Relaxed structures from a DFT study of interstitial Mg in GaAl7N8 (Cm)

They can include metastable forms and reference structures, such as a clean host or a free molecule. Learned potentials proposed many of the starting structures, and made any amorphous part.

A periodic cell (Al28Ga4MgN32, charge +1, net moment 1 μB), relaxed in HSE06:
65
Lattice="-5.0094 -6.2314 -5.3961 5.0094 -6.2314 5.3961 -5.0098 -6.2314 5.3975" pbc="T T T"
Al -5.077 -7.781 -2.644
Al -2.341 -3.116 -1.878
N -4.436 -9.347 -1.814
N -4.435 -6.219 -1.789
Al -2.53 -6.238 -1.806
Al -2.564 -9.347 -1.724
N -6.935 -12.469 0.022
N -2.014 -12.457 -0.002
Ga -0.082 -12.472 0.022
N -6.999 -9.347 0.008
Ga -5.049 -9.347 0.031
N -1.931 -9.347 0.026
Al -0.03 -9.347 -0.005
N -2.014 -6.238 -0.002
Ga -0.082 -6.223 0.022
N -1.934 -3.116 -0.015
Al 0.004 -3.116 0.027
Al -7.529 -10.908 0.906
N -4.412 -10.948 0.917
Al -2.527 -10.898 0.927
N 0.592 -10.893 0.861
Al -2.527 -7.797 0.927
N 0.593 -7.802 0.861
N -4.412 -7.747 0.917
Al -2.514 -4.664 0.917
N 0.484 -4.674 0.978
N 0.484 -1.558 0.978
Al 0.006 -10.917 2.639
Al 0.006 -7.778 2.639
N -6.879 -14.051 2.694
N -1.961 -14.018 2.732
N -6.873 -10.96 2.683
Al -4.996 -10.885 2.693
N -1.894 -10.881 2.715
Al -4.996 -7.81 2.693
N -1.894 -7.814 2.715
N -1.961 -4.676 2.733
Al -4.892 -13.859 2.814
Al -0.067 -4.682 2.753
N 0.842 -9.347 3.238
N -4.476 -15.579 3.554
Al -2.546 -15.579 3.61
N -4.351 -12.361 3.636
Al -2.461 -12.426 3.623
N -4.448 -9.348 3.605
N -4.351 -6.334 3.636
Al -2.461 -6.269 3.623
N 0.574 -6.245 3.607
Al 2.479 -6.226 3.59
Al -2.518 -9.347 3.661
Ga 0.213 -9.348 4.989
N -1.926 -12.457 5.418
Al -0.021 -12.429 5.422
Al -0.02 -6.266 5.422
N -2.272 -9.347 5.528
Al -2.519 -14.018 6.302
Al -2.679 -10.994 6.302
Al 2.495 -7.799 6.313
Al -2.68 -7.701 6.301
N 0.586 -10.899 6.372
N 0.586 -7.796 6.372
Mg -0.903 -9.348 7
N -1.864 -13.966 8.079
N -1.87 -10.875 8.091
Al 0.118 -11.068 8.21

A periodic cell (Al28Ga4MgN32), relaxed in HSE06:
65
Lattice="-5.0094 -6.2314 -5.3961 5.0094 -6.2314 5.3961 -5.0098 -6.2314 5.3975" pbc="T T T"
Al -5.093 -7.772 -2.62
Al -2.27 -3.116 -1.856
N -4.424 -9.347 -1.819
N -4.433 -6.209 -1.779
Al -2.525 -6.233 -1.799
Al -2.541 -9.348 -1.749
N -6.936 -12.474 0.033
N -2.022 -12.449 -0.001
Ga -0.102 -12.449 0.005
N -6.985 -9.347 0.021
Ga -5.038 -9.347 0.028
N -1.929 -9.347 0.02
Al -0.024 -9.347 0.003
N -2.022 -6.245 -0.001
Ga -0.102 -6.246 0.005
N -1.861 -3.116 0
Al -7.527 -10.902 0.92
N -4.415 -10.946 0.91
Al -2.535 -10.897 0.928
N 0.594 -10.893 0.854
Al -2.535 -7.798 0.928
N 0.593 -7.802 0.853
N -4.415 -7.749 0.91
Al -2.499 -4.647 0.916
N 0.427 -4.747 1.015
N 0.427 -1.485 1.015
Al 0.02 -10.909 2.633
Al 0.02 -7.786 2.633
N -6.881 -14.05 2.686
N -6.844 -10.976 2.684
Al -4.972 -10.895 2.695
N -1.89 -10.892 2.708
Al -4.972 -7.8 2.695
N -1.89 -7.803 2.708
N -1.965 -14.022 2.755
Al -4.899 -13.896 2.796
N -1.965 -4.673 2.755
Al -0.083 -4.692 2.776
N 0.954 -9.347 3.14
N -4.467 -15.579 3.584
Al -2.551 -15.579 3.628
N -4.356 -12.386 3.631
Al -2.471 -12.428 3.63
N -4.435 -9.348 3.572
N -4.355 -6.309 3.631
Al -2.471 -6.267 3.63
N 0.577 -6.255 3.617
Al 2.485 -6.23 3.597
Al -2.441 -9.347 3.728
Ga 0.154 -9.346 4.814
N -1.927 -12.452 5.429
Al -0.011 -12.406 5.437
Al -0.011 -6.289 5.437
Al -4.829 -9.347 5.453
N -2.628 -9.348 5.611
Al -2.517 -14.024 6.317
Al -2.745 -11.034 6.342
Al 2.511 -7.816 6.312
Al -2.745 -7.661 6.342
N 0.612 -10.912 6.39
N 0.613 -7.782 6.39
Mg -0.938 -9.348 6.797
N -1.835 -13.95 8.08
N -1.871 -10.876 8.081
Al 0.111 -11.03 8.193

A periodic cell (Al28Ga4MgN32, charge -1, net moment 1 μB), relaxed in HSE06:
65
Lattice="-5.0094 -6.2314 -5.3961 5.0094 -6.2314 5.3961 -5.0098 -6.2314 5.3975" pbc="T T T"
Al -4.994 -7.851 -2.74
N -4.606 -6.22 -1.92
Al -2.742 -6.243 -1.944
Al -7.495 -9.357 -1.785
N -4.358 -9.334 -1.788
Al -2.472 -9.325 -1.752
Al -2.459 -3.142 -1.746
Ga -0.977 -6.575 -0.194
N -6.886 -12.456 0.016
Al -4.98 -12.469 0.041
Ga 0.015 -12.439 0.029
N -6.917 -9.395 -0.005
Ga -5.013 -9.417 0.002
N -2.827 -6.298 -0.024
Al -4.825 -6.232 0.036
N -1.879 -3.16 0.05
N -1.932 -12.475 0.054
N -1.933 -9.343 0.064
Al -7.503 -10.906 0.905
N -4.384 -10.946 0.941
Al -2.499 -10.919 0.932
N 0.631 -10.841 0.898
Al -2.574 -4.674 0.945
N 0.629 -1.571 0.892
N -4.592 -7.866 1.043
Al -2.737 -7.92 1.008
N 0.884 -7.919 1.068
N 0.937 -4.428 1.092
N -1.84 -14.096 2.689
N -6.939 -14.007 2.681
N -6.901 -10.942 2.727
Al -4.941 -10.945 2.746
N -1.84 -10.823 2.681
Al 0.012 -10.825 2.656
N -1.879 -7.788 2.689
Al 0.075 -7.782 2.703
N -1.866 -4.681 2.701
Al 0.069 -4.671 2.686
Al -4.964 -13.952 2.799
Al -5.001 -7.809 2.839
N -4.095 -12.427 3.417
Al -2.238 -12.458 3.506
N -4.371 -15.548 3.644
Al -2.476 -9.343 3.621
N 0.668 -9.349 3.603
N -4.328 -6.232 3.6
Al -2.437 -6.229 3.609
N 0.616 -6.224 3.636
N -4.377 -9.376 3.653
Al 2.518 -6.226 3.656
Al -4.969 -15.453 5.438
N -1.825 -12.441 5.446
N -1.86 -9.278 5.375
Ga 0.052 -9.286 5.418
Mg -3.869 -12.349 5.471
Al -4.945 -9.413 5.461
Al -2.495 -7.782 6.279
Al 2.521 -7.813 6.33
Al -2.269 -14.105 6.412
Al -2.223 -10.764 6.431
N 0.514 -10.848 6.415
N 0.639 -7.742 6.363
N -1.846 -14.025 8.242
N -1.808 -10.898 8.247
Al 0.056 -10.879 8.206

A periodic cell (Al28Ga4MgN32, charge -2, net moment 2 μB), relaxed in HSE06:
65
Lattice="-5.0094 -6.2314 -5.3961 5.0094 -6.2314 5.3961 -5.0098 -6.2314 5.3975" pbc="T T T"
Al -4.993 -7.735 -2.612
Al -2.212 -3.095 -1.95
N -4.357 -9.326 -1.839
Al -2.469 -9.326 -1.828
N -4.406 -6.161 -1.785
Al -2.511 -6.202 -1.817
N -1.896 -12.386 -0.063
N -1.896 -6.267 -0.064
N -6.956 -12.448 0.01
N -6.972 -9.327 0.014
Ga -5.025 -9.326 -0.014
N -1.908 -9.326 -0.025
N -1.826 -3.094 -0.002
N -4.411 -10.935 0.832
Al -2.526 -10.891 0.842
Al -2.526 -7.761 0.841
N -4.41 -7.718 0.832
Al -7.536 -10.885 0.898
N 0.6 -10.833 0.918
N 0.6 -7.819 0.918
Al -2.242 -4.762 0.98
N 0.435 -4.74 0.993
N 0.437 -1.45 0.992
Al -4.981 -14.025 2.614
N -6.847 -10.972 2.635
Al -4.993 -10.958 2.606
N -1.944 -10.884 2.636
N -1.945 -7.769 2.636
Al -4.994 -7.694 2.605
N -6.932 -13.989 2.68
N -1.84 -14.003 2.809
Al 0.017 -10.802 2.753
Al 0.016 -7.85 2.753
Al 0.015 -4.686 2.786
N -1.841 -4.649 2.81
N 0.961 -9.326 3.332
N -4.607 -9.326 3.411
Al -2.692 -9.327 3.45
N -4.424 -15.558 3.591
Al -2.52 -15.557 3.614
N -4.376 -12.454 3.55
Al -2.495 -12.428 3.596
N 0.603 -6.26 3.611
N -4.376 -6.198 3.551
Al -2.495 -6.224 3.596
Al 2.499 -6.22 3.58
N -2.932 -9.327 5.344
Ga -1.054 -9.329 5.295
Ga -5.001 -18.597 5.359
Al -5.011 -15.558 5.395
Ga -5.002 -12.519 5.358
N -1.948 -12.437 5.406
Al 0.011 -12.312 5.407
Al -4.843 -9.326 5.388
Mg 1.125 -9.327 5.383
Al 0.011 -6.34 5.406
Al -2.527 -14 6.294
Al -2.666 -10.945 6.328
Al -2.664 -7.709 6.328
N 0.931 -11.08 6.428
Al 2.766 -7.659 6.376
N 0.929 -7.574 6.427
N -1.839 -13.912 8.031
Al 0.028 -10.86 8.009
N -1.923 -10.896 8.077

A periodic cell (Al28Ga4MgN32, charge -3, net moment 1 μB), relaxed in HSE06:
65
Lattice="-5.0094 -6.2314 -5.3961 5.0094 -6.2314 5.3961 -5.0098 -6.2314 5.3975" pbc="T T T"
Al -4.968 -7.868 -2.761
N -4.6 -6.224 -1.963
Al -2.683 -6.257 -1.934
N -4.377 -9.362 -1.79
Al -2.497 -9.354 -1.768
Al -7.498 -9.344 -1.781
Al -2.474 -3.129 -1.758
Ga -0.999 -6.412 -0.193
N -6.914 -12.46 0.014
Ga -0.005 -12.435 0.032
N -6.886 -9.392 -0.022
Ga -4.983 -9.432 0.02
N -1.995 -9.403 0.049
Al -0.034 -9.083 0.019
N -2.91 -6.282 -0.047
Al -4.802 -6.233 0.032
N -1.935 -3.116 0.049
Al -5.006 -12.473 0.065
N -1.953 -12.48 0.068
Al 0.018 -3.278 0.056
N 0.595 -1.603 0.849
Al -7.541 -10.88 0.873
N 0.598 -10.806 0.856
Al -2.644 -7.876 0.947
Al -2.526 -4.697 0.914
N -4.415 -10.969 0.985
Al -2.532 -10.934 0.955
N -4.559 -7.881 1.05
N 0.978 -7.944 1.104
N 1.025 -4.399 1.131
N -7 -14.06 2.627
Al 0.038 -10.814 2.632
N -1.811 -14.108 2.685
N -6.951 -10.906 2.671
N -1.812 -10.818 2.676
N -1.894 -7.801 2.707
Al 0.061 -7.76 2.671
N -1.886 -4.673 2.715
Al 0.055 -4.698 2.658
Al -4.984 -10.994 2.826
Al -4.966 -7.824 2.842
Al -5.03 -13.91 2.912
N -3.994 -12.435 3.401
Al -2.17 -12.462 3.511
Al -2.479 -9.36 3.614
N 0.658 -9.329 3.601
N -4.327 -6.235 3.605
Al -2.443 -6.233 3.604
N -4.368 -15.536 3.651
N -4.376 -9.398 3.661
N 0.61 -6.228 3.654
Al 2.52 -6.234 3.666
N -1.843 -9.288 5.352
Ga 0.065 -9.269 5.429
Mg -3.864 -12.366 5.488
N -1.786 -12.448 5.451
Al -2.533 -7.815 6.248
Al -2.209 -14.113 6.421
Al -2.165 -10.77 6.435
N 0.504 -10.834 6.426
Al 2.485 -7.802 6.357
N 0.604 -7.729 6.406
Al 0.075 -10.869 8.22
N -1.809 -14.017 8.259
N -1.785 -10.922 8.263

A periodic cell (Al28Ga4MgN32, charge +1, net moment 1 μB), relaxed in HSE06:
65
Lattice="-5.0094 -6.2314 -5.3961 5.0094 -6.2314 5.3961 -5.0098 -6.2314 5.3975" pbc="T T T"
Al -4.967 -7.802 -2.639
Al -2.317 -3.277 -1.967
N -4.385 -9.38 -1.821
Al -2.494 -9.331 -1.803
Al -2.521 -6.264 -1.811
N -4.415 -6.224 -1.795
N -6.991 -9.361 0.039
Al -0.017 -9.353 -0.016
Ga -5.041 -9.335 0.005
N -1.919 -9.347 -0.007
N -2.003 -6.211 -0.009
Ga -0.061 -6.226 -0.002
Al -0.014 -3.117 0.007
N -1.964 -3.047 -0.033
Al -5.096 -12.415 0.075
Al -7.559 -10.935 0.881
N -4.401 -10.903 0.905
Al -2.516 -10.904 0.889
N 0.576 -10.901 0.878
Al -2.547 -7.788 0.874
N 0.569 -7.81 0.88
N -4.432 -7.748 0.907
Al -2.549 -4.634 0.884
N 0.543 -1.583 0.941
N 0.523 -4.66 0.95
N -6.844 -11.039 2.624
Al -0.093 -7.842 2.611
N -6.911 -14.028 2.68
Al -4.991 -13.996 2.726
Al -4.964 -10.951 2.68
N -1.912 -10.907 2.698
Al 0.007 -10.922 2.664
Al -5.025 -7.777 2.681
N -1.964 -7.811 2.673
N -1.932 -4.671 2.701
Al -0.033 -4.695 2.727
N -1.832 -14.031 2.859
N 0.776 -9.381 3.356
N -4.421 -6.225 3.533
Al 2.595 -6.103 3.517
N -4.418 -15.57 3.594
Al -2.524 -15.598 3.641
N -4.379 -12.454 3.606
N -4.5 -9.355 3.577
Al -2.589 -9.358 3.566
N 0.619 -6.289 3.621
Al -2.526 -6.244 3.572
Al -2.493 -12.448 3.653
Mg 1.452 -7.925 4.573
N -1.93 -12.459 5.443
Al -0.022 -12.452 5.399
N -2.18 -9.393 5.395
Ga -0.258 -9.392 5.408
N 3.034 -6.257 5.362
N -1.961 -6.249 5.379
Al -2.549 -14.022 6.312
Al -2.607 -10.935 6.31
N 0.565 -10.907 6.293
Al -2.567 -7.793 6.3
N 0.766 -7.601 6.436
Al 2.673 -7.727 6.531
N -1.927 -14.003 8.127
Al 0.015 -10.875 8.076
N -1.885 -10.84 8.053
Ga -0.016 -12.472 10.761

A periodic cell (Al28Ga4MgN32, charge -4), relaxed in HSE06:
65
Lattice="-5.0094 -6.2314 -5.3961 5.0094 -6.2314 5.3961 -5.0098 -6.2314 5.3975" pbc="T T T"
Al -4.861 -7.822 -2.665
N -4.334 -6.233 -1.776
Al -2.275 -6.233 -1.766
Al -2.53 -9.435 -1.681
N -4.374 -9.348 -1.726
Ga -0.031 -12.465 0.037
N -7.06 -9.296 0.031
Ga -5.129 -9.19 -0.005
Al -4.896 -6.233 0.037
N -6.895 -12.464 0.124
N -1.928 -9.38 0.104
Al -0.025 -9.334 0.085
N -2.085 -6.233 0.115
N -1.928 -3.086 0.104
Al -0.024 -3.132 0.084
Al -4.9 -12.465 0.374
Mg -0.1 -6.234 0.406
Al -7.542 -10.874 0.923
N 0.615 -10.895 0.922
N -4.571 -10.663 0.913
N 0.615 -1.571 0.922
Al -2.519 -7.816 0.985
N -4.4 -7.731 1.002
Al -2.519 -4.65 0.985
Al -2.625 -11.021 1.122
N 0.601 -7.927 1.153
N 0.6 -4.54 1.153
N -3.405 -12.465 1.992
Al -5.203 -14.333 2.665
N -7.09 -14.171 2.715
Al 0.148 -10.876 2.731
N -7.091 -10.757 2.715
Al -5.204 -10.594 2.665
Al -5.037 -7.704 2.749
N -1.684 -14.169 2.801
N -1.684 -10.76 2.801
N -1.913 -7.782 2.804
N -1.913 -4.684 2.804
Al -0.015 -7.812 2.879
Al -0.015 -4.654 2.879
Al -2.223 -12.465 3.54
Al -2.557 -15.557 3.64
Ga -4.487 -12.463 3.624
Al -2.558 -9.372 3.64
N -4.354 -6.232 3.622
N -4.459 -15.742 3.658
N 0.635 -9.349 3.67
Al 2.479 -9.262 3.715
N -4.46 -9.185 3.658
Al -2.466 -6.233 3.706
Al 2.459 -6.233 3.663
N 0.566 -6.233 3.783
Ga -0.12 -9.508 5.392
N -2.052 -9.402 5.427
N 3.084 -6.233 5.382
N -1.769 -12.465 5.492
Al -2.568 -13.974 6.331
Al -2.568 -10.956 6.33
N 0.438 -8.035 6.309
Al -2.532 -7.823 6.319
N 0.61 -10.966 6.398
Al 2.384 -7.678 6.518
N -1.917 -13.98 8.142
Al -0.028 -10.993 8.145
N -1.917 -10.948 8.142

A periodic cell (Al28Ga4MgN32, charge -2), relaxed in HSE06:
65
Lattice="-5.0094 -6.2314 -5.3961 5.0094 -6.2314 5.3961 -5.0098 -6.2314 5.3975" pbc="T T T"
Al -4.992 -7.852 -2.75
Al -2.735 -6.284 -1.948
N -4.608 -6.216 -1.942
Al -7.495 -9.359 -1.784
N -4.38 -9.339 -1.778
Al -2.493 -9.344 -1.763
Al -2.46 -3.146 -1.746
Ga -0.944 -6.591 -0.214
N -2.85 -6.344 -0.056
N -6.903 -12.457 0.011
Ga 0.003 -12.418 0.027
N -6.92 -9.388 0.002
Ga -5.017 -9.422 0.014
Al -0.016 -9.131 0.003
Al -4.804 -6.236 0.028
N -1.893 -3.142 0.049
Al -4.996 -12.479 0.057
N -1.944 -12.487 0.06
N -1.986 -9.398 0.058
Al 0.051 -3.203 0.068
Al -7.524 -10.9 0.9
Al -2.523 -10.941 0.941
N 0.613 -10.803 0.879
Al -2.471 -4.74 0.901
N 0.605 -1.563 0.869
N -4.407 -10.959 0.958
Al -2.728 -7.935 0.969
N -4.591 -7.874 1.051
N 0.891 -7.882 1.077
N 1.026 -4.337 1.145
N -6.987 -14.046 2.633
Al 0.014 -10.818 2.642
N -1.838 -14.093 2.698
N -6.912 -10.955 2.726
N -1.839 -10.83 2.679
N -1.88 -7.791 2.67
Al 0.074 -7.77 2.701
N -1.864 -4.681 2.709
Al 0.067 -4.676 2.673
Al -4.953 -10.95 2.765
Al -4.996 -7.814 2.842
Al -5.017 -13.942 2.891
N -4.084 -12.408 3.44
Al -2.237 -12.458 3.525
N -4.354 -15.56 3.638
Al -2.469 -9.347 3.608
N 0.671 -9.341 3.598
N -4.324 -6.24 3.6
Al -2.435 -6.231 3.6
N 0.617 -6.222 3.649
N -4.372 -9.379 3.658
Al 2.522 -6.231 3.66
N -1.829 -9.273 5.345
Ga 0.084 -9.282 5.431
N -1.814 -12.431 5.453
Mg -3.876 -12.261 5.519
Al -2.52 -7.802 6.252
Al 2.503 -7.817 6.348
Al -2.272 -14.089 6.408
N 0.543 -10.857 6.406
Al -2.159 -10.742 6.44
N 0.623 -7.735 6.401
N -1.841 -14.029 8.243
Al 0.089 -10.881 8.199
N -1.777 -10.913 8.26

A periodic cell (Al28Ga4MgN32, charge +2), relaxed in DD-RSH-CAM:
65
Lattice="-5.0094 -6.2314 -5.3961 5.0094 -6.2314 5.3961 -5.0098 -6.2314 5.3975" pbc="T T T"
Al -4.979 -7.795 -2.648
Al -2.351 -3.295 -1.91
N -4.391 -9.368 -1.826
Al -2.501 -9.315 -1.805
Al -2.529 -6.268 -1.807
N -4.425 -6.219 -1.788
Al -5.112 -12.389 0.043
N -6.991 -9.358 0.039
N -1.927 -9.356 -0.009
Al -0.022 -9.351 -0.019
Ga -5.038 -9.343 0.006
N -1.98 -6.227 -0.013
Ga -0.033 -6.233 -0.025
N -1.966 -3.068 -0.024
Al -0.02 -3.114 0.006
Al -7.563 -10.928 0.88
N -4.409 -10.928 0.916
Al -2.524 -10.906 0.895
N 0.57 -10.876 0.921
N -4.437 -7.762 0.927
Al -2.548 -7.795 0.878
N 0.58 -7.823 0.89
Al -2.523 -4.673 0.898
N 0.565 -4.647 0.921
N 0.556 -1.591 0.937
N -6.879 -11.016 2.637
Al -0.106 -7.799 2.596
N -6.92 -14.019 2.675
Al -5.018 -14.022 2.693
Al -4.981 -10.945 2.685
N -1.922 -10.904 2.7
Al -0.02 -10.906 2.702
Al -5.034 -7.788 2.701
N -1.962 -7.797 2.679
N -1.922 -4.672 2.703
Al -0.023 -4.674 2.703
N -1.861 -14.028 2.83
N -4.38 -12.481 3.549
Al 2.621 -6.054 3.49
N -4.417 -15.569 3.587
Al -2.524 -15.598 3.643
Al -2.495 -12.448 3.645
N -4.484 -9.36 3.592
Al -2.571 -9.35 3.568
N 0.643 -9.323 3.564
N 0.609 -6.266 3.604
N -4.445 -6.226 3.556
Al -2.543 -6.236 3.573
Mg 1.559 -7.806 4.501
N -1.929 -12.454 5.439
Al -0.019 -12.474 5.408
Ga -0.121 -9.439 5.436
N -2.024 -9.342 5.369
N 2.995 -6.283 5.367
N -1.964 -6.241 5.375
Ga 4.985 -6.236 5.397
Al -2.542 -14.02 6.31
N 0.602 -10.951 6.315
Al -2.559 -10.893 6.276
Al -2.555 -7.788 6.296
N 0.632 -7.763 6.28
Al 2.636 -7.788 6.515
N -1.871 -10.809 8.033
Al 0.027 -10.879 8.085
N -1.964 -14.017 8.156

A periodic cell (Al28Ga4MgN32, charge +1, net moment 1 μB), relaxed in DD-RSH-CAM:
65
Lattice="-5.0094 -6.2314 -5.3961 5.0094 -6.2314 5.3961 -5.0098 -6.2314 5.3975" pbc="T T T"
Al -5.074 -7.784 -2.647
Al -2.342 -3.116 -1.876
N -4.43 -9.347 -1.817
N -4.434 -6.221 -1.792
Al -2.529 -6.234 -1.804
Al -2.561 -9.347 -1.726
N -6.936 -12.467 0.022
N -2.012 -12.456 -0.002
Ga -0.078 -12.469 0.019
N -6.999 -9.347 0.008
Ga -5.047 -9.348 0.026
N -1.932 -9.347 0.026
Al -0.029 -9.348 -0.001
N -2.012 -6.239 -0.002
Ga -0.078 -6.226 0.019
N -1.934 -3.116 -0.01
Al 0.009 -3.116 0.027
Al -7.533 -10.906 0.906
N -4.416 -10.948 0.92
Al -2.532 -10.9 0.926
N 0.588 -10.89 0.868
Al -2.532 -7.795 0.926
N 0.588 -7.805 0.868
N -4.416 -7.747 0.92
Al -2.514 -4.668 0.919
N 0.483 -4.675 0.976
N 0.483 -1.557 0.976
Al 0.006 -10.912 2.646
Al 0.006 -7.783 2.645
N -6.88 -14.05 2.691
N -1.957 -14.018 2.733
N -6.872 -10.956 2.681
Al -4.995 -10.89 2.695
N -1.896 -10.884 2.713
Al -4.995 -7.805 2.695
N -1.896 -7.811 2.713
N -1.957 -4.676 2.733
Al -0.064 -4.679 2.749
Al -4.892 -13.865 2.81
N 0.843 -9.347 3.252
N -4.475 -15.579 3.557
Al -2.544 -15.579 3.61
N -4.352 -12.369 3.629
Al -2.464 -12.427 3.622
N -4.45 -9.347 3.601
N -4.352 -6.325 3.629
Al -2.464 -6.268 3.622
N 0.575 -6.242 3.604
Al 2.481 -6.229 3.592
Al -2.515 -9.347 3.662
Ga 0.236 -9.348 5.005
N -1.927 -12.459 5.418
Al -0.019 -12.43 5.421
Al -0.019 -6.265 5.421
N -2.279 -9.347 5.531
Al -2.524 -14.02 6.302
Al -2.682 -10.993 6.297
Al 2.495 -7.795 6.315
Al -2.682 -7.702 6.297
N 0.585 -10.897 6.37
N 0.585 -7.798 6.37
Mg -0.917 -9.347 7.003
N -1.862 -13.97 8.077
N -1.871 -10.876 8.087
Al 0.118 -11.062 8.206

A periodic cell (Al28Ga4MgN32), relaxed in DD-RSH-CAM:
65
Lattice="-5.0094 -6.2314 -5.3961 5.0094 -6.2314 5.3961 -5.0098 -6.2314 5.3975" pbc="T T T"
Al -5.091 -7.772 -2.622
Al -2.271 -3.116 -1.86
N -4.423 -9.347 -1.821
N -4.432 -6.209 -1.779
Al -2.524 -6.232 -1.8
Al -2.542 -9.348 -1.75
N -6.94 -12.474 0.033
N -2.021 -12.449 -0.003
Ga -0.098 -12.448 0.006
N -6.986 -9.347 0.021
Ga -5.037 -9.348 0.027
N -1.931 -9.347 0.019
Al -0.025 -9.348 0.004
N -2.021 -6.246 -0.003
Ga -0.098 -6.247 0.006
N -1.868 -3.116 0.001
Al -7.529 -10.901 0.92
N -4.416 -10.949 0.911
Al -2.537 -10.898 0.927
N 0.592 -10.89 0.858
Al -2.537 -7.796 0.927
N 0.592 -7.805 0.858
N -4.416 -7.746 0.911
Al -2.499 -4.65 0.918
N 0.43 -4.745 1.015
N 0.431 -1.487 1.015
Al 0.019 -10.907 2.636
Al 0.019 -7.788 2.636
N -6.881 -14.052 2.683
N -6.844 -10.975 2.683
Al -4.972 -10.896 2.696
N -1.892 -10.895 2.706
Al -4.972 -7.799 2.696
N -1.892 -7.8 2.706
N -1.962 -14.022 2.756
Al -4.899 -13.898 2.794
N -1.962 -4.673 2.755
Al -0.081 -4.692 2.774
N 0.953 -9.347 3.148
N -4.466 -15.579 3.584
Al -2.549 -15.579 3.628
N -4.357 -12.389 3.627
Al -2.473 -12.429 3.628
N -4.436 -9.348 3.572
N -4.357 -6.306 3.627
Al -2.473 -6.265 3.628
N 0.578 -6.255 3.617
Al 2.486 -6.231 3.597
Al -2.44 -9.347 3.727
Ga 0.175 -9.346 4.827
N -1.931 -12.452 5.429
Al -0.013 -12.407 5.437
Al -0.013 -6.288 5.437
Al -4.827 -9.347 5.454
N -2.63 -9.348 5.609
Al -2.519 -14.026 6.316
Al -2.745 -11.03 6.339
Al 2.511 -7.813 6.314
Al -2.744 -7.665 6.339
N 0.612 -10.914 6.391
N 0.613 -7.781 6.391
Mg -0.944 -9.348 6.798
N -1.835 -13.951 8.079
N -1.871 -10.874 8.079
Al 0.11 -11.028 8.191

A periodic cell (Al28Ga4MgN32, charge -1, net moment 1 μB), relaxed in DD-RSH-CAM:
65
Lattice="-5.0094 -6.2314 -5.3961 5.0094 -6.2314 5.3961 -5.0098 -6.2314 5.3975" pbc="T T T"
Ga -4.992 -6.209 -5.367
Al -4.995 -7.849 -2.739
N -4.603 -6.22 -1.919
Al -2.744 -6.242 -1.945
Al -7.494 -9.357 -1.784
N -4.359 -9.333 -1.79
Al -2.473 -9.324 -1.752
Al -2.46 -3.141 -1.746
Ga -0.98 -6.571 -0.191
N -6.886 -12.456 0.015
Al -4.979 -12.469 0.04
N -6.917 -9.394 -0.004
Ga -5.012 -9.416 0.003
N -2.825 -6.298 -0.024
Al -4.822 -6.232 0.037
N -1.881 -3.157 0.05
N -1.932 -12.474 0.054
N -1.936 -9.343 0.065
Al -7.503 -10.906 0.904
N -4.384 -10.948 0.942
Al -2.5 -10.919 0.932
N 0.632 -10.84 0.9
Al -2.575 -4.672 0.946
N 0.629 -1.573 0.895
N -4.587 -7.865 1.043
Al -2.739 -7.92 1.01
N 0.881 -7.918 1.066
N 0.938 -4.429 1.091
N -1.84 -14.094 2.688
N -6.941 -14.006 2.681
N -6.903 -10.941 2.726
Al -4.939 -10.947 2.745
N -1.84 -10.825 2.682
Al 0.01 -10.827 2.656
N -1.881 -7.789 2.69
Al 0.077 -7.782 2.702
N -1.866 -4.68 2.702
Al 0.072 -4.671 2.684
Al -4.961 -13.953 2.799
Al -5.001 -7.81 2.836
N -4.097 -12.427 3.419
Al -2.244 -12.458 3.505
N -4.369 -15.55 3.643
N 0.667 -9.35 3.601
Al -2.474 -9.344 3.623
N -4.33 -6.233 3.597
Al -2.438 -6.229 3.608
N 0.619 -6.224 3.635
N -4.376 -9.376 3.652
Al 2.521 -6.226 3.656
Al -4.966 -15.456 5.437
N -1.83 -12.441 5.447
N -1.86 -9.279 5.377
Ga 0.052 -9.287 5.419
Mg -3.868 -12.348 5.472
Al -4.943 -9.413 5.462
Al -2.495 -7.782 6.28
Al 2.52 -7.81 6.33
Al -2.275 -14.107 6.412
N 0.518 -10.85 6.415
Al -2.229 -10.762 6.433
N 0.639 -7.741 6.363
N -1.845 -14.026 8.24
N -1.807 -10.895 8.246
Al 0.056 -10.88 8.203

A periodic cell (Al28Ga4MgN32, charge -2, net moment 2 μB), relaxed in DD-RSH-CAM:
65
Lattice="-5.0094 -6.2314 -5.3961 5.0094 -6.2314 5.3961 -5.0098 -6.2314 5.3975" pbc="T T T"
Al -4.994 -7.735 -2.615
Al -2.218 -3.095 -1.952
N -4.359 -9.326 -1.842
Al -2.471 -9.326 -1.829
N -4.405 -6.163 -1.786
Al -2.509 -6.202 -1.816
N -1.896 -12.387 -0.062
N -1.897 -6.266 -0.063
N -6.958 -12.446 0.01
N -6.972 -9.327 0.014
Ga -5.022 -9.326 -0.013
N -1.908 -9.326 -0.027
N -1.83 -3.094 -0.001
N -4.41 -10.936 0.836
Al -2.526 -10.892 0.842
Al -2.526 -7.761 0.841
N -4.41 -7.717 0.836
Al -7.537 -10.883 0.898
N 0.601 -10.831 0.918
N 0.601 -7.821 0.918
Al -2.248 -4.765 0.981
N 0.439 -4.738 0.994
N 0.441 -1.452 0.993
Al -4.979 -14.025 2.613
N -6.848 -10.97 2.635
Al -4.995 -10.956 2.607
N -1.946 -10.884 2.635
N -1.947 -7.769 2.635
Al -4.996 -7.696 2.606
N -6.933 -13.988 2.682
N -1.84 -14.002 2.807
Al 0.019 -10.803 2.753
Al 0.019 -7.85 2.753
N -1.84 -4.65 2.808
Al 0.014 -4.686 2.783
N 0.96 -9.326 3.334
N -4.604 -9.326 3.411
Al -2.696 -9.327 3.448
N -4.377 -12.453 3.548
N -4.377 -6.2 3.548
N -4.421 -15.558 3.591
Al -2.516 -15.557 3.614
Al -2.497 -12.428 3.596
N 0.605 -6.258 3.61
Al -2.496 -6.224 3.596
Al 2.501 -6.22 3.581
N -2.929 -9.327 5.344
Ga -1.055 -9.329 5.296
Ga -5.001 -18.598 5.36
Al -5.009 -15.558 5.395
Ga -5.001 -12.518 5.36
N -1.95 -12.438 5.406
Al 0.014 -12.313 5.406
Al -4.839 -9.327 5.39
Mg 1.128 -9.327 5.384
Al 0.014 -6.339 5.406
Al -2.527 -14.002 6.293
Al -2.668 -10.946 6.329
Al -2.666 -7.707 6.329
N 0.93 -11.079 6.427
Al 2.76 -7.656 6.377
N 0.928 -7.574 6.426
N -1.839 -13.914 8.031
Al 0.03 -10.86 8.009
N -1.924 -10.896 8.078
